Relaxed structures: Im-3 IrP3(110) on Fd-3m Si(110)

1 cell of IrP3(110) on 2 of Si(110), with [1-11] along [1-1-2]; the film is strained by −4.2% and −4.2% in the plane and +2.8% along its normal. The learned potential PET-MAD placed the film on the substrate, for up to three pairs of terminations. DFT then relaxed up to 6 Å on each side of the interface, with the rest of the substrate held and the rest of the film rigid, and the same atoms of each slab alone.

The interface (4 H, 16 Ir, 48 P and 48 Si atoms), relaxed in r2SCAN+rVV10:
116
Lattice="3.8403 5.431 0 -3.8403 5.431 0 0 0 60.48" pbc="T T F"
H 0.008 2.223 7.08
H -1.909 4.58 7.079
H 1.932 4.58 7.079
H 0.008 7.654 7.08
Si 0.008 1.355 8.296
Si -1.913 5.451 8.295
Si 1.927 5.451 8.295
Si 0.008 6.786 8.296
Si 0.006 2.723 10.196
Si -1.913 4.077 10.194
Si 1.927 4.077 10.194
Si 0.006 8.154 10.196
Si 0.004 1.359 12.108
Si -1.918 5.435 12.109
Si 1.922 5.435 12.109
Si 0.004 6.79 12.108
Si 0 2.716 14.023
Si -1.92 4.073 14.023
Si 1.92 4.073 14.023
Si 0 8.146 14.023
Si 0 1.358 15.943
Si -1.92 5.431 15.943
Si 1.92 5.431 15.943
Si 0 6.789 15.943
Si 0 2.716 17.863
Si -1.92 4.073 17.863
Si 1.92 4.073 17.863
Si 0 8.146 17.863
Si 0 1.358 19.783
Si -1.92 5.431 19.783
Si 1.92 5.431 19.783
Si 0 6.789 19.783
Si 0 2.716 21.703
Si -1.92 4.073 21.703
Si 1.92 4.073 21.703
Si 0 8.146 21.703
Si 0 1.358 23.623
Si -1.92 5.431 23.623
Si 1.92 5.431 23.623
Si 0 6.789 23.623
Si -0.007 2.728 25.516
Si 1.933 4.026 25.51
Si -1.917 4.091 25.564
Si 0.02 8.139 25.555
Si -0.009 1.313 27.379
Si 1.921 5.427 27.357
Si -1.907 5.432 27.503
Si 0.041 6.801 27.492
Si -0.046 2.787 29.171
Si 1.645 4.468 29.441
Si -1.921 4.106 29.474
Si 0.239 7.841 29.626
Ir -1.933 7.927 30.569
P 0.876 5.969 30.951
P -1.417 5.716 31.084
P -0.14 2.588 31.701
P -1.169 8.731 32.527
P 1.028 8.667 32.53
P -0.133 1.069 33.257
Ir -2.069 5.254 33.331
Ir 1.788 5.302 33.291
P -0.131 4.108 33.356
P -1.231 7.204 34.196
P 0.933 7.212 34.208
P -0.152 2.609 34.952
P -2.857 4.559 35.389
P 2.539 4.564 35.366
Ir 1.766 2.569 36.231
Ir 1.77 7.999 36.242
P -2.856 5.999 37.053
P 2.548 6.013 37.058
P -0.157 7.968 37.504
P -1.232 3.333 38.282
P 0.931 3.325 38.286
Ir -2.077 5.282 39.143
Ir 1.76 5.283 39.142
P -0.159 6.495 39.107
P -0.155 9.504 39.18
P -1.245 1.805 40.002
P 0.916 1.795 40.01
P -0.157 8.034 40.782
P -1.3 4.567 41.236
P 0.974 4.554 41.228
Ir 1.763 2.568 42.059
Ir 1.761 8 42.06
P -1.292 6.013 42.889
P 0.985 5.999 42.884
P -0.157 2.537 43.335
P -1.232 8.764 44.113
P 0.931 8.756 44.116
P -0.159 1.064 44.937
P -0.155 4.073 45.01
Ir -2.08 5.283 44.973
Ir 1.763 5.282 44.974
P -1.245 7.236 45.832
P 0.917 7.226 45.84
P -0.157 2.603 46.612
P -2.866 4.554 47.058
P 2.541 4.567 47.066
Ir 1.761 2.569 47.891
Ir 1.763 7.999 47.889
P -2.854 6.006 48.744
P 2.55 6.006 48.749
P -0.153 7.947 49.187
P -1.276 3.37 49.935
P 0.896 3.372 49.853
Ir 1.79 5.24 50.801
P -0.129 6.447 50.777
Ir -2.076 5.299 50.852
P -0.137 9.437 50.92
P -1.21 1.77 51.608
P 0.957 2.01 51.597
P -0.178 7.887 52.521
P 0.942 4.073 52.819
P -1.202 4.528 52.918
Ir 1.842 7.973 53.466

The strained slab of Im-3 IrP3(110) alone (16 Ir and 48 P atoms), relaxed in r2SCAN+rVV10:
64
Lattice="3.8403 5.431 0 -3.8403 5.431 0 0 0 35.84" pbc="T T F"
Ir -2.009 7.966 6.493
P -1.17 5.963 7.001
P 1.011 6.461 7.147
P -0.146 2.638 7.478
P 0.975 8.503 8.381
P -1.199 8.737 8.355
P -0.116 1.075 9.056
Ir -2.053 5.212 9.114
P -0.102 4.06 9.204
Ir 1.811 5.278 9.173
P -1.265 7.143 10.037
P 0.917 7.143 10.129
P -0.131 2.563 10.803
P -2.835 4.506 11.227
P 2.578 4.507 11.243
Ir -2.056 7.938 12.089
Ir 1.787 7.947 12.107
P -2.829 5.943 12.913
P 2.575 5.957 12.918
P -0.131 7.912 13.364
P -1.205 3.277 14.142
P 0.957 3.268 14.146
Ir -2.051 5.226 15.003
Ir 1.786 5.226 15.002
P -0.133 6.438 14.967
P -0.129 9.448 15.04
P -1.219 1.748 15.862
P 0.943 1.739 15.87
P -0.131 7.977 16.642
P -1.273 4.51 17.096
P 1 4.498 17.088
Ir -2.051 7.942 17.919
Ir 1.787 7.943 17.92
P 1.011 5.943 18.744
P -1.266 5.957 18.749
P -0.131 2.481 19.195
P -1.206 8.708 19.973
P 0.957 8.699 19.977
P -0.133 1.007 20.797
Ir -2.054 5.226 20.833
Ir 1.789 5.226 20.834
P -0.129 4.017 20.87
P -1.219 7.179 21.692
P 0.943 7.17 21.7
P -0.13 2.546 22.473
P -2.84 4.498 22.919
P 2.567 4.51 22.926
Ir 1.789 7.942 23.749
Ir -2.053 7.943 23.751
P -2.828 5.949 24.604
P 2.576 5.95 24.609
P -0.127 7.89 25.047
P 0.922 3.316 25.713
P -1.25 3.314 25.795
P -0.103 6.39 26.637
Ir -2.05 5.242 26.713
Ir 1.816 5.183 26.661
P -0.111 9.38 26.78
P -1.183 1.714 27.468
P 0.984 1.953 27.457
P -0.152 7.831 28.381
P 0.968 4.016 28.68
P -1.176 4.471 28.778
Ir 1.869 7.917 29.326
